Relaxed crystal structures

Zr3V3N (Fd-3m), relaxed in r2SCAN:
{"group": "Fd-3m", "origin": 2, "cell": {"a": 12.18}, "sites": [["Zr", "48f", 0.4385, 0.125, 0.125], ["V", "16c", 0, 0, 0], ["V", "32e", 0.2019, 0.2019, 0.2019], ["N", "16d", 0.5, 0.5, 0.5]]}

LiZr3Al2N (Fd-3m), relaxed in r2SCAN:
{"group": "Fd-3m", "origin": 2, "cell": {"a": 12.278}, "sites": [["Zr", "48f", 0.443, 0.125, 0.125], ["Li", "16c", 0, 0, 0], ["Al", "32e", 0.2062, 0.2062, 0.2062], ["N", "16d", 0.5, 0.5, 0.5]]}

LiZr3Zn2N (Fd-3m), relaxed in r2SCAN:
{"group": "Fd-3m", "origin": 2, "cell": {"a": 12.177}, "sites": [["Zr", "48f", 0.4428, 0.125, 0.125], ["Li", "16c", 0, 0, 0], ["Zn", "32e", 0.2042, 0.2042, 0.2042], ["N", "16d", 0.5, 0.5, 0.5]]}

LiZr3Pd2N (Fd-3m), relaxed in PBEsol:
{"group": "Fd-3m", "origin": 2, "cell": {"a": 11.991}, "sites": [["Zr", "48f", 0.437, 0.125, 0.125], ["Li", "16c", 0, 0, 0], ["Pd", "32e", 0.2085, 0.2085, 0.2085], ["N", "16d", 0.5, 0.5, 0.5]]}

LiZr3Pt2N (Fd-3m), relaxed in r2SCAN:
{"group": "Fd-3m", "origin": 2, "cell": {"a": 12.056}, "sites": [["Zr", "48f", 0.4345, 0.125, 0.125], ["Li", "16c", 0, 0, 0], ["Pt", "32e", 0.2098, 0.2098, 0.2098], ["N", "16d", 0.5, 0.5, 0.5]]}

LiZr3Ni2N (Fd-3m), relaxed in PBEsol:
{"group": "Fd-3m", "origin": 2, "cell": {"a": 11.702}, "sites": [["Zr", "48f", 0.4335, 0.125, 0.125], ["Li", "16c", 0, 0, 0], ["Ni", "32e", 0.2043, 0.2043, 0.2043], ["N", "16d", 0.5, 0.5, 0.5]]}

LiZr3Pd2N (Fd-3m), relaxed in r2SCAN:
{"group": "Fd-3m", "origin": 2, "cell": {"a": 12.096}, "sites": [["Zr", "48f", 0.4373, 0.125, 0.125], ["Li", "16c", 0, 0, 0], ["Pd", "32e", 0.2088, 0.2088, 0.2088], ["N", "16d", 0.5, 0.5, 0.5]]}

LiZr3Rh2N (Fd-3m), relaxed in r2SCAN:
{"group": "Fd-3m", "origin": 2, "cell": {"a": 11.966}, "sites": [["Zr", "48f", 0.4334, 0.125, 0.125], ["Li", "16c", 0, 0, 0], ["Rh", "32e", 0.2083, 0.2083, 0.2083], ["N", "16d", 0.5, 0.5, 0.5]]}

LiZr3Au2N (Fd-3m), relaxed in r2SCAN:
{"group": "Fd-3m", "origin": 2, "cell": {"a": 12.27}, "sites": [["Zr", "48f", 0.4403, 0.125, 0.125], ["Li", "16c", 0, 0, 0], ["Au", "32e", 0.211, 0.211, 0.211], ["N", "16d", 0.5, 0.5, 0.5]]}

Zr3Pd2InN (Fd-3m), relaxed in PBEsol:
{"group": "Fd-3m", "origin": 2, "cell": {"a": 12.282}, "sites": [["Zr", "48f", 0.4401, 0.125, 0.125], ["In", "16c", 0, 0, 0], ["Pd", "32e", 0.2163, 0.2163, 0.2163], ["N", "16d", 0.5, 0.5, 0.5]]}

NaZr3Pd2N (Fd-3m), relaxed in PBEsol:
{"group": "Fd-3m", "origin": 2, "cell": {"a": 12.232}, "sites": [["Zr", "48f", 0.4414, 0.125, 0.125], ["Na", "16c", 0, 0, 0], ["Pd", "32e", 0.2125, 0.2125, 0.2125], ["N", "16d", 0.5, 0.5, 0.5]]}

LiZr3Ga2N (Fd-3m), relaxed in r2SCAN:
{"group": "Fd-3m", "origin": 2, "cell": {"a": 12.185}, "sites": [["Zr", "48f", 0.4419, 0.125, 0.125], ["Li", "16c", 0, 0, 0], ["Ga", "32e", 0.2077, 0.2077, 0.2077], ["N", "16d", 0.5, 0.5, 0.5]]}

LiZr3Pd2N (P4/mmm), relaxed in r2SCAN:
{"group": "P4/mmm", "cell": {"a": 3.322, "c": 10.137}, "sites": [["Li", "1a", 0, 0, 0], ["Pd", "2h", 0.5, 0.5, 0.1359], ["Zr", "2g", 0, 0, 0.288], ["Zr", "1d", 0.5, 0.5, 0.5], ["N", "1b", 0, 0, 0.5]]}

LiZr3Pd2N (Pmma), relaxed in r2SCAN:
{"group": "Pmma", "cell": {"a": 8.667, "b": 3.321, "c": 8.133}, "sites": [["N", "2a", 0, 0, 0], ["Zr", "2e", 0.25, 0, 0.0829], ["Zr", "4j", 0.0545, 0.5, 0.8222], ["Pd", "2e", 0.25, 0, 0.6462], ["Pd", "2f", 0.25, 0.5, 0.3622], ["Li", "2c", 0, 0, 0.5]]}
